Relaxed structures: Fm-3m ErAs(100) on Pm-3m SrTl(100)

1 cell of ErAs(100) on 1 of SrTl(100), with [01-1] along [010]; the film is strained by −0.6% and −0.6% in the plane and +0.4% along its normal. The learned potential PET-MAD placed the film on the substrate, for up to three pairs of terminations. DFT then relaxed up to 6 Å on each side of the interface, with the rest of the substrate held and the rest of the film rigid, and the same atoms of each slab alone.

The interface (5 As, 5 Er, 3 Sr and 3 Tl atoms), relaxed in r2SCAN+rVV10:
16
Lattice="4.033 0 0 0 4.033 0 0 0 38.4" pbc="T T F"
Tl 2.025 2.014 6.798
Sr 0.006 0.001 8.756
Tl 2.021 2.018 10.71
Sr 0.002 0.004 12.833
Tl 2.016 2.025 15.007
Sr 4.032 0.009 16.84
As 4.03 0.018 19.884
Er 2.014 2.034 20.073
As 2.014 2.035 22.825
Er 4.03 0.018 22.867
As 4.03 0.019 25.701
Er 2.013 2.035 25.701
Er 4.028 0.021 28.628
As 2.01 2.037 28.595
Er 2.01 2.04 31.435
As 4.028 0.023 31.585

The slab of Pm-3m SrTl(100) alone (3 Sr and 3 Tl atoms), relaxed in r2SCAN+rVV10:
6
Lattice="4.033 0 0 0 4.033 0 0 0 23.04" pbc="T T F"
Tl 2.025 2.014 6.521
Sr 0.006 0.001 8.479
Tl 2.021 2.018 10.434
Sr 0.003 0.002 12.545
Tl 2.019 2.019 14.758
Sr 0.002 0.002 16.622

The strained slab of Fm-3m ErAs(100) alone (5 As and 5 Er atoms), relaxed in r2SCAN+rVV10:
10
Lattice="4.033 0 0 0 4.033 0 0 0 25.6" pbc="T T F"
As 0 0.02 6.993
Er 2.017 2.037 7.159
Er 0 0.02 9.914
As 2.017 2.037 9.947
As 0.001 0.02 12.8
Er 2.017 2.037 12.8
Er 4.032 0.021 15.726
As 2.014 2.038 15.694
Er 2.014 2.041 18.533
As 4.032 0.024 18.684

The interface (5 As, 5 Er, 3 Sr and 3 Tl atoms), relaxed in r2SCAN+rVV10:
16
Lattice="4.033 0 0 0 4.033 0 0 0 38.4" pbc="T T F"
Sr 0.002 4.031 6.988
Tl 2.018 2.018 8.824
Sr 0 0 10.957
Tl 2.017 2.016 12.954
Sr 4.031 4.031 15.095
Tl 2.01 2.012 17.078
Er 0.039 0.013 19.745
As 2.056 2.029 19.801
As 0.038 0.012 22.585
Er 2.054 2.028 22.637
Er 0.037 0.011 25.471
As 2.054 2.028 25.471
As 0.034 0.013 28.365
Er 2.051 2.03 28.397
Er 0.034 0.016 31.205
As 2.052 2.032 31.355

The slab of Pm-3m SrTl(100) alone (3 Sr and 3 Tl atoms), relaxed in r2SCAN+rVV10:
6
Lattice="4.033 0 0 0 4.033 0 0 0 23.04" pbc="T T F"
Sr 0.002 4.031 6.536
Tl 2.018 2.018 8.373
Sr 0 0 10.505
Tl 2.017 2.015 12.63
Sr 0 4.031 14.623
Tl 2.018 2.014 16.508
